Relaxed surfaces of MgGa4Se7 (Imm2)

Miller indices refer to the conventional cell with roughly a = 3.9 Å, b = 27.6 Å, c = 5.5 Å. A slab's termination, or an adsorbate's site, needn't be the most stable one. Unless it was free, the lattice is the bulk crystal's, which may come from another functional.

A (172) slab (24 Ga, 6 Mg and 42 Se atoms), relaxed in r2SCAN with the first 24 atoms held:
72
Lattice="9.6938 0 0 -3.6716 15.882 0 0 0 24.6205" pbc="T T F"
Se 5.509 4.519 11.242
Ga -0.272 6.804 11.154
Se 2.202 6.816 11.24
Ga 6.128 9.192 11.225
Mg 0 0 11.284
Se -1.092 9.11 11.255
Se 5.32 11.39 11.281
Ga -0.318 13.415 11.259
Se 2.114 13.388 11.256
Ga 6.459 2.386 11.447
Se -1.113 15.789 11.44
Se 8.891 2.401 11.47
Se 2.403 3.327 13.239
Se -0.903 5.625 13.237
Ga 6.316 5.612 13.151
Ga 3.022 8 13.222
Se 5.496 7.918 13.252
Se 2.215 10.199 13.278
Se -0.991 12.196 13.253
Ga 6.27 12.223 13.256
Mg 2.916 14.69 13.281
Ga 3.354 1.194 13.444
Se 5.476 14.598 13.437
Se 5.786 1.209 13.467
Se 4.819 11.203 6.538
Se 5.183 4.434 6.757
Se 2.134 0.062 7.134
Se -1.364 9.34 7.198
Se 2.102 6.935 7.252
Se 1.989 13.81 7.306
Se 8.749 2.625 7.398
Ga 6.091 9.66 7.688
Ga 0.031 0.518 7.826
Ga 3.238 4.95 7.782
Ga 2.908 11.732 7.762
Mg 6.663 3.981 8.698
Mg 3.156 1.146 9.147
Se -0.965 5.7 9.157
Ga 2.783 8.047 9.186
Ga -0.576 10.384 9.186
Se -1.223 12.632 9.239
Se 5.171 14.656 9.216
Se 5.273 8.018 9.251
Ga 2.742 14.798 9.349
Se 5.723 1.284 9.36
Ga 0.017 3.538 9.413
Se 1.948 10.306 9.424
Se 2.401 3.586 9.588
Ga 3.217 4.401 15.181
Se 5.712 4.42 15.172
Se 2.456 6.773 15.239
Ga 0.025 6.86 15.196
Se 5.604 10.897 15.184
Ga 3.175 10.949 15.289
Se -1.068 8.929 15.41
Se 2.404 13.337 15.374
Mg -0.18 13.491 15.429
Se 2.71 0.061 15.515
Se 8.69 1.92 15.468
Ga -3.353 15.83 15.461
Ga 0.367 3.438 16.497
Ga 6.524 6.027 16.833
Ga 0.276 10.226 16.764
Se -0.74 5.528 17.105
Mg 6.499 12.272 17.053
Ga 3.23 14.824 17.2
Se 2.535 3.546 17.29
Se 2.51 9.997 17.358
Se 5.623 14.615 17.478
Se -0.755 12.207 17.587
Se 5.427 7.522 17.951
Se 5.414 0.226 18.108

A (011) slab (32 Ga, 8 Mg and 56 Se atoms), relaxed in r2SCAN with the first 32 atoms held:
96
Lattice="14.0781 0 0 -2.1383 15.3707 0 0 0 25.6861" pbc="T T F"
Se 3.012 0.419 11.085
Ga 8.787 1.222 11.07
Se 2.477 4.262 11.085
Ga 8.252 5.065 11.07
Se 1.943 8.104 11.085
Ga 7.717 8.908 11.07
Se 1.408 11.947 11.085
Ga 7.183 12.75 11.07
Se 12.377 3.68 11.984
Se 11.843 7.523 11.984
Se 11.308 11.366 11.984
Se 10.774 15.208 11.984
Se 8.784 3.18 12.584
Se 8.249 7.023 12.584
Se 7.715 10.866 12.584
Se 7.18 14.709 12.584
Mg 1.199 0.167 12.843
Mg 0.664 4.009 12.843
Mg 0.13 7.852 12.843
Mg -0.405 11.695 12.843
Se 4.963 2.649 13.428
Se 4.428 6.492 13.428
Se 3.894 10.334 13.428
Se 3.359 14.177 13.428
Ga 7.098 2.946 14.346
Ga 6.563 6.789 14.346
Ga 6.029 10.631 14.346
Ga 5.494 14.474 14.346
Se 1.278 2.136 14.485
Se 0.744 5.979 14.485
Se 0.209 9.822 14.485
Se -0.326 13.664 14.485
Se 3.586 2.454 7.79
Se 3.088 6.31 7.798
Se 2.531 10.153 7.783
Se 1.965 13.988 7.785
Se -0.574 5.766 8.647
Se -1.12 9.672 8.649
Se -0.123 1.996 8.656
Se -1.716 13.419 8.659
Mg 10.347 15.151 8.733
Ga 5.296 2.754 9.233
Ga 4.235 10.331 9.228
Ga 3.702 14.212 9.208
Se 10.438 1.495 9.339
Ga 4.766 6.551 9.269
Se 8.844 12.939 9.339
Se 9.792 5.252 9.353
Se 9.249 9.149 9.353
Ga 2.076 2.243 9.702
Ga 1.498 6.101 9.682
Ga 0.965 9.905 9.684
Ga 0.466 13.782 9.707
Se 6.499 0.914 10.238
Se 4.887 12.42 10.276
Se 5.896 4.748 10.405
Ga 11.942 5.614 10.423
Se 5.363 8.582 10.416
Ga 11.415 9.38 10.423
Ga 12.519 1.864 10.583
Ga 10.945 13.152 10.584
Se 10.94 5.989 15.232
Se 10.479 9.815 15.226
Se 10.054 13.671 15.191
Se 11.515 2.218 15.252
Ga 3.618 2.333 15.342
Ga 3.056 6.221 15.328
Ga 2.565 10.147 15.35
Ga 2.001 14.093 15.353
Se 7.665 1.019 15.839
Se 7.081 4.868 15.838
Se 6.582 8.717 15.834
Se 6.127 12.573 15.824
Mg 0.275 7.896 16.341
Mg -0.207 12.015 16.409
Ga 9.919 1.262 16.687
Mg 0.869 3.42 16.743
Ga 9.328 5.102 16.713
Ga 8.843 8.953 16.697
Ga 8.41 12.848 16.676
Se 3.31 4.306 16.829
Se 2.789 8.183 16.816
Se 2.306 12.068 16.819
Se 3.974 0.538 16.86
Ga 10.776 14.714 17.227
Ga 11.111 10.732 17.348
Ga 12.069 3.076 17.433
Ga 11.603 6.856 17.357
Se 13.238 5.095 18.124
Se 12.711 8.879 18.131
Se 13.759 1.444 18.197
Se 8.794 10.906 18.237
Se 12.18 12.745 18.179
Se 8.407 14.774 18.219
Se 9.754 3.212 18.279
Se 9.291 7.054 18.272
